Relaxed surfaces of CaMgSn2O6 (R3)

Miller indices refer to the conventional cell with roughly a = 5.4 Å, c = 14.7 Å. A slab's termination, or an adsorbate's site, needn't be the most stable one. Unless it was free, the lattice is the bulk crystal's, which may come from another functional.

A (0001) slab (3 Ca, 3 Mg, 18 O and 6 Sn atoms), relaxed in r2SCAN with the first 10 atoms held:
30
Lattice="5.4046 0 0 -2.7023 4.6805 0 0 0 28.7134" pbc="T T F"
Ca 0 3.12 12.35
O 1.535 0.223 13.1
O 4.444 1.218 13.1
O 2.128 3.24 13.1
Sn 2.702 1.56 14.079
Sn 0 0 14.531
O 3.536 0.104 15.405
O 1.025 1.566 15.405
O 3.546 3.01 15.405
Mg 0 3.12 16.364
Ca 0 0 7.702
O 2.089 0.049 8.264
O 4.317 1.784 8.264
O 1.701 2.847 8.264
Sn 0 3.12 9.302
Sn 2.702 1.56 9.54
O 0.866 1.651 10.565
O -1.705 3.105 10.565
O 0.84 4.605 10.565
Mg 0 0 11.473
Ca 2.702 1.56 17.127
O -0.613 1.646 18.025
O 1.583 3.327 18.025
O -0.97 4.388 18.025
Sn 0 0 19.102
Sn 0 3.12 19.359
O 0.824 1.51 20.318
O -1.806 3.212 20.318
O 0.983 4.639 20.318
Mg 2.702 1.56 20.662

A (10-17) slab (6 Ca, 6 Mg, 36 O and 12 Sn atoms), relaxed in r2SCAN with the first 24 atoms held:
60
Lattice="5.4046 0 0 -2.7023 11.9455 0 0 0 27.1528" pbc="T T F"
Ca 0 10.709 11.57
O 1.742 0.807 11.655
Mg 2.702 8.948 11.693
O 3.536 7.038 11.895
O 4.237 1.717 12.058
Sn 2.702 5.17 12.517
O 0.844 8.661 12.614
O 2.128 3.238 12.732
Sn 0 6.779 12.737
O -1.678 9.981 13.199
Ca 0 3.043 13.467
Mg 2.702 1.282 13.589
O -0.96 5.087 13.551
O 0.834 11.318 13.791
O 1.535 5.996 13.954
Sn 0 9.449 14.414
O 0.844 0.995 14.51
O -0.574 7.517 14.628
Sn 2.702 11.059 14.633
O 3.727 2.315 15.095
Ca 2.702 7.322 15.363
O 1.742 9.366 15.447
Mg 0 5.561 15.485
O 0.834 3.651 15.687
O -1.668 8.855 7.681
O 0.865 10.266 8.119
Mg 2.746 0.048 8.408
Sn -0.069 8.425 8.813
O -1.832 11.93 8.8
O -0.354 6.42 8.941
Sn 2.717 10.052 8.949
O 3.666 1.423 9.406
Ca 2.85 6.474 9.644
O 1.711 8.372 9.762
O 0.852 2.845 10.019
Mg -0.017 4.683 10.019
O -1.18 9.296 10.267
Sn 0.002 0.944 10.514
O 3.503 4.393 10.616
O 2.096 10.926 10.758
Sn 2.69 2.49 10.877
O 1.075 5.715 11.3
O -1.149 10.334 15.824
Sn -0.009 1.803 16.3
O 3.547 5.286 16.431
O 2.134 11.763 16.599
Sn 2.69 3.378 16.692
O 1.007 6.671 16.898
O 1.714 1.65 17.304
Mg 2.427 9.706 17.28
Ca -0.006 11.602 17.322
O 3.536 8.064 17.536
O 4.318 2.656 17.762
Sn 2.652 6.216 18.23
O 0.668 9.631 18.207
Sn 0.021 7.749 18.374
O 2.056 4.289 18.455
Ca -0.063 4.182 18.997
O -1.004 6.15 19.186
O 1.503 7.123 19.563
